Relaxed structures from a DFT study of these cases:
- the reaction Y* + TMEDA(g) → Y(TMEDA)* (TMEDA = tetramethylethylenediamine) at a top Y atom (originally bonded to 8 F) on YF3(010)
- the reaction Y(TMEDA)* + 3 F* → Y vacancy + YF3(TMEDA)(g) (TMEDA = tetramethylethylenediamine) at a top Y atom (originally bonded to 8 F) on YF3(010)
- the reaction Y* + 3 F* → Y vacancy + YF3(g) at a top Y atom (originally bonded to 8 F) on YF3(010)
- the reaction Y* + 3 F* + TMEDA(g) → Y vacancy + YF3(TMEDA)(g) (TMEDA = tetramethylethylenediamine) at a top Y atom (originally bonded to 8 F) on YF3(010)
- the etch reaction YF3(s) + TMEDA(g) → YF3(TMEDA)(g) (TMEDA = tetramethylethylenediamine) of bulk YF3 (Pnma)
- a top Y atom (originally bonded to 8 F) carrying 1 TMEDA (TMEDA = tetramethylethylenediamine) on YF3(010)

They can include metastable forms and reference structures, such as a clean host or a free molecule. Learned potentials proposed many of the starting structures, and made any amorphous part.

A slab (C6F108H16N2Y36), relaxed in r2SCAN+rVV10 with the first 36 atoms held:
168
Lattice="13.0249 0 0 4.3416 12.7437 0 0 0 30" pbc="T T F"
F 1.567 1.014 6
F 5.909 1.014 6
F 10.25 1.014 6
F 4.946 4.2 6
F 9.287 4.2 6
F 13.629 4.2 6
F 5.909 7.386 6
F 10.25 7.386 6
F 14.592 7.386 6
F 4.946 10.572 6
F 9.287 10.572 6
F 13.629 10.572 6
F 3.89 0.137 7.216
F 8.231 0.137 7.216
F 12.573 0.137 7.216
F 2.623 3.323 7.216
F 6.965 3.323 7.216
F 11.306 3.323 7.216
F 3.889 6.509 7.216
F 8.231 6.509 7.216
F 12.573 6.509 7.216
F 6.965 9.695 7.216
F 11.306 9.695 7.216
F 15.648 9.695 7.216
Y 4.694 2.387 7.258
Y 9.035 2.386 7.258
Y 13.377 2.387 7.258
Y 6.161 5.572 7.258
Y 10.502 5.572 7.258
Y 14.844 5.572 7.258
Y 4.694 8.758 7.258
Y 9.035 8.758 7.258
Y 13.377 8.758 7.258
Y 6.161 11.944 7.258
Y 10.502 11.944 7.258
Y 14.844 11.944 7.258
F 1.619 1.058 8.569
F 5.964 1.056 8.568
F 10.305 1.059 8.568
F 4.892 4.246 8.567
F 9.237 4.244 8.573
F 13.574 4.247 8.573
F 5.957 7.426 8.57
F 10.302 7.427 8.581
F 14.643 7.433 8.572
F 4.896 10.612 8.57
F 9.232 10.618 8.566
F 13.58 10.606 8.58
F 3.819 2.143 9.379
F 8.168 2.144 9.388
F 12.509 2.146 9.393
F 2.694 5.339 9.388
F 7.035 5.321 9.392
F 11.369 5.331 9.41
F 3.819 8.512 9.392
F 8.15 8.516 9.377
F 12.505 8.505 9.42
F 7.029 11.702 9.384
F 11.379 11.687 9.393
F 15.727 11.701 9.38
Y 2.464 0.838 10.676
Y 6.811 0.822 10.668
Y 11.15 0.835 10.667
F 6.138 3.043 10.682
F 10.482 3.046 10.681
F 1.796 3.051 10.686
Y 4.054 4.022 10.671
Y 8.41 4.026 10.696
Y 12.724 4.032 10.694
F 4.724 6.234 10.688
F 9.053 6.235 10.688
F 13.403 6.236 10.695
Y 6.801 7.197 10.674
Y 11.141 7.194 10.738
Y 15.467 7.22 10.693
F 6.135 9.418 10.687
F 10.465 9.41 10.696
F 14.825 9.424 10.69
Y 4.054 10.388 10.676
Y 8.389 10.393 10.663
Y 12.736 10.364 10.72
F 4.717 12.609 10.684
F 9.059 12.602 10.671
F 13.409 12.592 10.69
F 8.17 8.508 11.947
F 3.834 2.136 11.958
F 8.168 2.132 11.954
F 12.5 2.152 11.986
F 2.69 5.34 11.955
F 7.042 5.325 11.984
F 11.399 5.325 12.029
F 3.822 8.512 11.982
F 12.468 8.511 12.041
F 7.028 11.7 11.969
F 11.379 11.692 11.978
F 15.711 11.695 11.954
F 5.964 1.044 12.78
F 1.626 1.063 12.788
F 10.318 1.067 12.778
F 9.265 4.233 12.824
F 13.587 4.248 12.801
F 4.876 4.256 12.783
F 5.99 7.44 12.798
F 10.284 7.383 12.85
F 14.614 7.448 12.83
F 4.873 10.632 12.798
F 9.224 10.626 12.773
F 13.584 10.572 12.844
F 3.886 0.148 14.138
F 8.219 0.13 14.129
F 12.593 0.15 14.138
Y 4.707 2.385 14.086
Y 8.996 2.352 14.067
Y 13.394 2.397 14.093
F 2.65 3.306 14.104
F 6.912 3.283 14.085
Y 6.159 5.569 14.101
Y 14.897 5.576 14.064
F 3.937 6.495 14.104
Y 4.698 8.763 14.104
Y 8.99 8.766 14.05
F 6.933 9.696 14.112
Y 10.49 11.942 14.094
Y 14.877 11.947 14.065
Y 6.161 11.953 14.1
F 11.326 3.336 14.248
F 8.211 6.488 14.21
F 15.674 9.681 14.198
F 11.306 9.758 14.195
Y 10.502 5.551 14.302
F 12.568 6.521 14.263
Y 13.341 8.747 14.294
F 9.219 10.578 15.342
F 1.568 1.028 15.37
F 5.909 1.003 15.369
F 10.237 1.008 15.351
F 9.108 4.108 15.35
F 4.952 4.197 15.37
F 13.749 4.205 15.363
F 14.72 7.328 15.378
F 5.898 7.39 15.381
F 10.163 7.506 15.363
F 4.965 10.584 15.378
F 13.734 10.666 15.388
H 12.947 6.195 16.664
H 10.768 3.223 16.885
H 12.471 3.742 16.918
H 10.946 10.014 16.858
N 11.067 5.311 16.967
N 12.584 8.711 17.099
H 12.515 10.82 17.107
C 11.476 3.933 17.306
H 10.735 7.828 17.286
C 12.164 6.221 17.42
H 9.334 6.475 17.394
H 14.515 9.496 17.388
C 11.893 9.98 17.397
H 9.143 4.732 17.551
C 9.823 5.561 17.723
C 11.725 7.66 17.685
H 14.375 7.758 17.677
C 13.877 8.716 17.801
H 12.591 5.799 18.341
H 11.499 3.807 18.398
H 11.681 10.054 18.474
H 10.032 5.628 18.8
H 11.672 7.834 18.771
H 13.728 8.91 18.874

A slab (C6F108H16N2Y36), relaxed in r2SCAN+rVV10 with the first 36 atoms held:
168
Lattice="13.0249 0 0 4.3416 12.7437 0 0 0 30" pbc="T T F"
F 1.567 1.014 6
F 5.909 1.014 6
F 10.25 1.014 6
F 4.946 4.2 6
F 9.287 4.2 6
F 13.629 4.2 6
F 5.909 7.386 6
F 10.25 7.386 6
F 14.592 7.386 6
F 4.946 10.572 6
F 9.287 10.572 6
F 13.629 10.572 6
F 3.89 0.137 7.216
F 8.231 0.137 7.216
F 12.573 0.137 7.216
F 2.623 3.323 7.216
F 6.965 3.323 7.216
F 11.306 3.323 7.216
F 3.889 6.509 7.216
F 8.231 6.509 7.216
F 12.573 6.509 7.216
F 6.965 9.695 7.216
F 11.306 9.695 7.216
F 15.648 9.695 7.216
Y 4.694 2.387 7.258
Y 9.035 2.386 7.258
Y 13.377 2.387 7.258
Y 6.161 5.572 7.258
Y 10.502 5.572 7.258
Y 14.844 5.572 7.258
Y 4.694 8.758 7.258
Y 9.035 8.758 7.258
Y 13.377 8.758 7.258
Y 6.161 11.944 7.258
Y 10.502 11.944 7.258
Y 14.844 11.944 7.258
F 1.62 1.058 8.57
F 5.964 1.059 8.568
F 10.305 1.057 8.57
F 4.896 4.243 8.571
F 9.238 4.245 8.574
F 13.576 4.245 8.574
F 5.959 7.426 8.571
F 10.299 7.425 8.579
F 14.647 7.431 8.569
F 4.894 10.615 8.571
F 9.234 10.617 8.569
F 13.577 10.611 8.572
F 3.821 2.143 9.387
F 8.165 2.15 9.39
F 12.507 2.144 9.397
F 2.699 5.329 9.386
F 7.037 5.323 9.398
F 11.371 5.327 9.404
F 3.823 8.514 9.389
F 8.154 8.517 9.382
F 12.5 8.506 9.4
F 7.03 11.701 9.387
F 11.375 11.695 9.385
F 15.72 11.697 9.387
Y 2.463 0.837 10.681
Y 6.808 0.833 10.672
Y 11.15 0.83 10.679
F 1.795 3.048 10.69
F 6.14 3.048 10.693
F 10.482 3.042 10.687
Y 4.057 4.019 10.681
Y 8.416 4.028 10.703
Y 12.727 4.029 10.699
F 4.724 6.233 10.687
F 9.055 6.239 10.687
F 13.411 6.232 10.685
Y 2.463 7.205 10.676
Y 6.806 7.201 10.68
Y 11.138 7.184 10.724
F 6.136 9.418 10.687
F 10.473 9.412 10.697
F 14.822 9.416 10.685
Y 4.052 10.39 10.682
Y 8.39 10.394 10.67
Y 12.729 10.381 10.682
F 4.717 12.608 10.684
F 9.058 12.607 10.673
F 13.406 12.599 10.678
F 3.828 2.141 11.971
F 8.175 2.135 11.961
F 12.495 2.149 11.992
F 2.692 5.33 11.967
F 7.051 5.331 11.992
F 11.4 5.323 12.014
F 3.828 8.509 11.976
F 8.173 8.513 11.959
F 12.501 8.508 11.99
F 7.029 11.703 11.972
F 11.379 11.699 11.965
F 15.72 11.697 11.975
F 1.619 1.058 12.796
F 5.967 1.05 12.784
F 10.318 1.051 12.795
F 9.27 4.246 12.831
F 13.589 4.238 12.812
F 4.885 4.262 12.795
F 5.983 7.431 12.804
F 10.306 7.393 12.844
F 14.646 7.428 12.793
F 4.889 10.62 12.797
F 9.224 10.638 12.778
F 13.585 10.607 12.795
F 8.236 0.115 14.135
Y 4.708 2.389 14.097
Y 9.014 2.361 14.075
Y 13.379 2.383 14.104
F 2.649 3.32 14.136
F 6.926 3.291 14.092
Y 6.177 5.566 14.113
Y 14.873 5.571 14.09
F 3.907 6.503 14.14
Y 4.696 8.76 14.103
Y 9.026 8.782 14.069
Y 13.376 8.753 14.107
F 6.952 9.701 14.139
F 11.322 9.741 14.127
F 15.654 9.694 14.148
Y 6.162 11.947 14.107
Y 10.503 11.946 14.098
Y 14.848 11.935 14.108
F 3.888 0.15 14.151
F 12.574 0.135 14.156
F 8.246 6.512 14.211
F 12.582 6.513 14.203
F 11.318 3.334 14.257
Y 10.501 5.576 14.329
F 1.562 1.015 15.374
F 5.923 1.014 15.364
F 10.232 1.001 15.37
F 9.129 4.108 15.353
F 4.967 4.2 15.379
F 13.704 4.176 15.381
F 5.899 7.39 15.373
F 14.632 7.387 15.361
F 10.25 7.559 15.372
F 4.95 10.571 15.373
F 9.277 10.585 15.354
F 13.642 10.556 15.379
H 8.221 6.013 16.614
H 13.093 5.694 16.795
H 12.192 7.221 16.928
H 11.987 3.629 16.95
N 11.009 5.484 17.023
H 10.258 3.529 17.313
C 12.271 6.197 17.291
H 7.238 8.092 17.416
C 11.167 4.096 17.492
C 8.54 5.757 17.641
H 5.857 5.939 17.581
H 10.091 7.237 17.644
H 8.437 4.676 17.748
C 9.986 6.174 17.852
H 12.473 6.227 18.371
C 7.583 7.827 18.432
H 11.401 4.078 18.565
C 6.344 5.792 18.561
N 7.67 6.386 18.624
H 8.547 8.302 18.61
H 6.41 4.72 18.754
H 10.235 6.016 18.912
H 6.873 8.242 19.147
H 5.706 6.241 19.324

A slab (C6F108H16N2Y36), relaxed in r2SCAN+rVV10 with the first 36 atoms held:
168
Lattice="13.0249 0 0 4.3416 12.7437 0 0 0 30" pbc="T T F"
F 1.567 1.014 6
F 5.909 1.014 6
F 10.25 1.014 6
F 4.946 4.2 6
F 9.287 4.2 6
F 13.629 4.2 6
F 5.909 7.386 6
F 10.25 7.386 6
F 14.592 7.386 6
F 4.946 10.572 6
F 9.287 10.572 6
F 13.629 10.572 6
F 3.89 0.137 7.216
F 8.231 0.137 7.216
F 12.573 0.137 7.216
F 2.623 3.323 7.216
F 6.965 3.323 7.216
F 11.306 3.323 7.216
F 3.889 6.509 7.216
F 8.231 6.509 7.216
F 12.573 6.509 7.216
F 6.965 9.695 7.216
F 11.306 9.695 7.216
F 15.648 9.695 7.216
Y 4.694 2.387 7.258
Y 9.035 2.386 7.258
Y 13.377 2.387 7.258
Y 6.161 5.572 7.258
Y 10.502 5.572 7.258
Y 14.844 5.572 7.258
Y 4.694 8.758 7.258
Y 9.035 8.758 7.258
Y 13.377 8.758 7.258
Y 6.161 11.944 7.258
Y 10.502 11.944 7.258
Y 14.844 11.944 7.258
F 1.621 1.059 8.57
F 5.963 1.059 8.567
F 10.305 1.057 8.57
F 4.896 4.244 8.571
F 9.236 4.246 8.573
F 13.577 4.244 8.574
F 5.96 7.426 8.571
F 10.3 7.425 8.578
F 14.647 7.432 8.569
F 4.895 10.614 8.572
F 9.233 10.617 8.569
F 13.577 10.611 8.573
F 3.823 2.145 9.389
F 8.162 2.149 9.387
F 12.508 2.142 9.398
F 2.7 5.332 9.388
F 7.033 5.323 9.4
F 11.373 5.325 9.401
F 3.824 8.514 9.39
F 8.154 8.517 9.382
F 12.5 8.505 9.4
F 7.028 11.702 9.387
F 11.374 11.694 9.383
F 15.721 11.697 9.388
Y 2.462 0.84 10.682
Y 6.805 0.831 10.669
Y 11.15 0.829 10.68
F 1.796 3.049 10.69
F 10.48 3.039 10.681
F 6.14 3.051 10.696
Y 4.056 4.022 10.683
Y 8.414 4.027 10.7
Y 12.728 4.026 10.698
F 4.726 6.235 10.69
F 9.054 6.236 10.678
F 13.411 6.232 10.687
Y 2.462 7.209 10.678
Y 6.806 7.201 10.68
Y 11.138 7.182 10.721
F 6.138 9.419 10.688
F 10.471 9.41 10.696
F 14.823 9.417 10.685
Y 4.053 10.39 10.685
Y 8.388 10.395 10.67
Y 12.729 10.379 10.683
F 4.717 12.609 10.686
F 9.056 12.608 10.671
F 13.406 12.596 10.677
F 3.826 2.147 11.974
F 8.175 2.127 11.953
F 12.492 2.151 11.996
F 2.691 5.335 11.969
F 7.061 5.338 12.001
F 11.4 5.315 12.01
F 3.832 8.51 11.979
F 8.172 8.511 11.96
F 12.497 8.505 11.989
F 7.027 11.707 11.972
F 11.377 11.698 11.962
F 15.722 11.695 11.977
F 5.961 1.049 12.78
F 10.316 1.045 12.795
F 1.618 1.064 12.799
F 9.271 4.237 12.822
F 13.592 4.236 12.813
F 4.881 4.274 12.798
F 5.988 7.432 12.812
F 10.293 7.38 12.83
F 14.648 7.439 12.797
F 4.891 10.62 12.801
F 9.218 10.64 12.776
F 13.588 10.602 12.794
F 8.23 0.11 14.128
Y 9 2.35 14.066
Y 4.709 2.395 14.096
Y 13.379 2.39 14.11
F 2.649 3.325 14.146
F 6.914 3.282 14.069
Y 6.184 5.57 14.119
Y 14.871 5.579 14.092
F 3.906 6.513 14.149
Y 4.703 8.76 14.112
Y 9.036 8.78 14.063
Y 13.365 8.75 14.11
F 6.957 9.701 14.14
F 11.318 9.751 14.107
Y 10.498 11.948 14.095
Y 14.849 11.93 14.109
Y 6.161 11.951 14.108
F 12.572 0.139 14.159
F 3.886 0.151 14.154
F 12.588 6.504 14.186
F 15.659 9.695 14.159
F 11.309 3.327 14.261
Y 10.508 5.557 14.318
F 8.255 6.518 14.268
F 9.08 4.108 15.328
F 10.313 7.57 15.338
F 1.559 1.021 15.377
F 5.925 1.018 15.36
F 10.22 0.997 15.369
F 4.981 4.204 15.383
F 13.701 4.202 15.382
F 5.905 7.385 15.388
F 14.615 7.387 15.371
F 4.956 10.576 15.377
F 9.282 10.579 15.354
F 13.636 10.555 15.377
H 12.946 6.022 16.807
H 10.541 3.294 17.047
H 12.266 3.719 16.976
N 10.959 5.357 16.951
H 9.323 6.655 17.027
H 11.754 7.296 17.142
C 11.3 3.993 17.392
H 8.958 4.966 17.356
C 12.043 6.268 17.36
C 9.662 5.769 17.561
H 7.343 7.377 17.964
H 12.261 6.181 18.431
H 11.373 3.931 18.484
H 7.08 4.92 18.572
C 7.69 7.525 19.002
H 8.389 8.364 19.014
C 9.652 6.081 19.064
H 10.269 6.959 19.275
C 7.431 5.211 19.578
H 10.065 5.249 19.642
N 8.319 6.356 19.589
H 6.818 7.801 19.598
H 7.932 4.351 20.026
H 6.547 5.439 20.176

A slab (C6F108H16N2Y36), relaxed in r2SCAN+rVV10 with the first 36 atoms held:
168
Lattice="13.0249 0 0 4.3416 12.7437 0 0 0 30" pbc="T T F"
F 1.567 1.014 6
F 5.909 1.014 6
F 10.25 1.014 6
F 4.946 4.2 6
F 9.287 4.2 6
F 13.629 4.2 6
F 5.909 7.386 6
F 10.25 7.386 6
F 14.592 7.386 6
F 4.946 10.572 6
F 9.287 10.572 6
F 13.629 10.572 6
F 3.89 0.137 7.216
F 8.231 0.137 7.216
F 12.573 0.137 7.216
F 2.623 3.323 7.216
F 6.965 3.323 7.216
F 11.306 3.323 7.216
F 3.889 6.509 7.216
F 8.231 6.509 7.216
F 12.573 6.509 7.216
F 6.965 9.695 7.216
F 11.306 9.695 7.216
F 15.648 9.695 7.216
Y 4.694 2.387 7.258
Y 9.035 2.386 7.258
Y 13.377 2.387 7.258
Y 6.161 5.572 7.258
Y 10.502 5.572 7.258
Y 14.844 5.572 7.258
Y 4.694 8.758 7.258
Y 9.035 8.758 7.258
Y 13.377 8.758 7.258
Y 6.161 11.944 7.258
Y 10.502 11.944 7.258
Y 14.844 11.944 7.258
F 1.62 1.058 8.57
F 5.964 1.059 8.568
F 10.305 1.057 8.57
F 4.896 4.243 8.57
F 9.237 4.245 8.574
F 13.576 4.245 8.574
F 5.959 7.426 8.571
F 10.299 7.425 8.58
F 14.647 7.432 8.569
F 4.894 10.615 8.571
F 9.234 10.617 8.569
F 13.577 10.611 8.572
F 3.821 2.143 9.386
F 8.164 2.149 9.389
F 12.508 2.144 9.397
F 2.699 5.33 9.386
F 7.036 5.323 9.398
F 11.372 5.327 9.404
F 3.823 8.515 9.389
F 8.154 8.517 9.383
F 12.5 8.505 9.401
F 7.03 11.701 9.387
F 11.375 11.694 9.384
F 15.72 11.698 9.387
Y 2.463 0.837 10.68
Y 6.807 0.831 10.671
Y 11.15 0.831 10.679
F 1.796 3.049 10.69
F 6.139 3.048 10.693
F 10.481 3.042 10.684
Y 4.056 4.018 10.68
Y 8.415 4.028 10.702
Y 12.727 4.03 10.698
F 4.724 6.233 10.686
F 9.054 6.239 10.685
F 13.411 6.233 10.685
Y 2.462 7.207 10.675
Y 6.805 7.201 10.679
Y 11.136 7.184 10.726
F 6.137 9.419 10.688
F 10.472 9.41 10.697
F 14.822 9.417 10.685
Y 4.052 10.391 10.682
Y 8.39 10.393 10.672
Y 12.729 10.38 10.682
F 4.717 12.609 10.684
F 9.059 12.606 10.672
F 13.406 12.598 10.678
F 3.829 2.14 11.971
F 8.174 2.133 11.958
F 12.495 2.151 11.992
F 2.693 5.332 11.967
F 7.052 5.332 11.994
F 11.4 5.324 12.013
F 3.828 8.51 11.977
F 8.172 8.51 11.962
F 12.497 8.508 11.992
F 7.03 11.704 11.973
F 11.378 11.696 11.965
F 15.719 11.697 11.975
F 5.966 1.048 12.783
F 1.618 1.06 12.795
F 10.318 1.051 12.794
F 9.271 4.243 12.826
F 13.591 4.242 12.811
F 4.882 4.262 12.793
F 5.984 7.432 12.804
F 10.298 7.387 12.85
F 14.645 7.431 12.793
F 4.889 10.624 12.796
F 9.225 10.634 12.779
F 13.585 10.606 12.796
F 8.235 0.112 14.131
Y 4.708 2.389 14.096
Y 9.009 2.358 14.071
Y 13.38 2.387 14.103
F 2.649 3.32 14.134
F 6.922 3.29 14.088
Y 6.172 5.566 14.109
Y 14.875 5.574 14.088
F 3.91 6.507 14.141
Y 4.699 8.764 14.103
Y 9.023 8.779 14.074
Y 13.376 8.754 14.109
F 6.95 9.702 14.136
F 11.319 9.735 14.132
F 15.655 9.694 14.149
Y 10.503 11.944 14.097
Y 14.848 11.936 14.108
Y 6.161 11.951 14.107
F 12.572 0.14 14.156
F 3.887 0.151 14.15
F 8.239 6.501 14.24
F 12.579 6.517 14.203
F 11.322 3.336 14.257
Y 10.499 5.571 14.331
F 9.125 4.107 15.341
F 1.561 1.02 15.373
F 5.925 1.013 15.361
F 10.228 1.003 15.368
F 4.967 4.202 15.378
F 13.71 4.187 15.38
F 5.906 7.393 15.373
F 14.633 7.387 15.361
F 10.236 7.548 15.383
F 4.948 10.577 15.37
F 9.274 10.586 15.35
F 13.643 10.558 15.378
H 13.059 5.794 16.757
H 8.096 5.874 16.791
H 12.114 3.668 16.939
N 10.996 5.441 17.013
H 12.064 7.252 16.973
H 10.383 3.427 17.228
C 12.217 6.221 17.29
C 11.239 4.056 17.455
H 6.108 6.581 17.595
H 8.508 4.403 17.672
C 8.525 5.503 17.726
H 9.917 7.116 17.652
C 9.94 6.049 17.866
H 5.949 4.917 18.211
H 12.44 6.218 18.366
H 11.433 4.026 18.536
C 6.287 5.94 18.457
N 7.694 5.987 18.824
H 10.264 5.938 18.911
H 5.682 6.304 19.288
H 7.623 4.15 19.901
C 7.909 5.21 20.033
H 8.955 5.243 20.338
H 7.312 5.626 20.845

A molecule (C6F3H16N2Y), relaxed in r2SCAN+rVV10:
28
C6F3H16N2Y
Y -1.702 -1.022 0.382
F -2.78 -1.403 -1.312
F -0.626 -2.619 1.04
F -2.795 -0.003 1.765
N -0.056 -0.245 -1.413
C 0.397 -1.579 -1.848
C -0.691 0.439 -2.547
C 1.07 0.545 -0.884
C 1.344 0.215 0.572
N 0.141 0.388 1.396
C -0.272 1.792 1.499
C 0.361 -0.155 2.744
H 1.114 -1.494 -2.675
H 0.862 -2.111 -1.019
H -0.468 -2.151 -2.183
H -1.061 1.414 -2.228
H -1.534 -0.159 -2.888
H 0.021 0.586 -3.37
H 0.816 1.601 -0.986
H 1.978 0.38 -1.48
H 2.17 0.842 0.941
H 1.655 -0.828 0.674
H -1.157 1.845 2.128
H 0.528 2.412 1.927
H -0.534 2.192 0.519
H 1.158 0.392 3.266
H -0.564 -0.065 3.313
H 0.626 -1.209 2.668
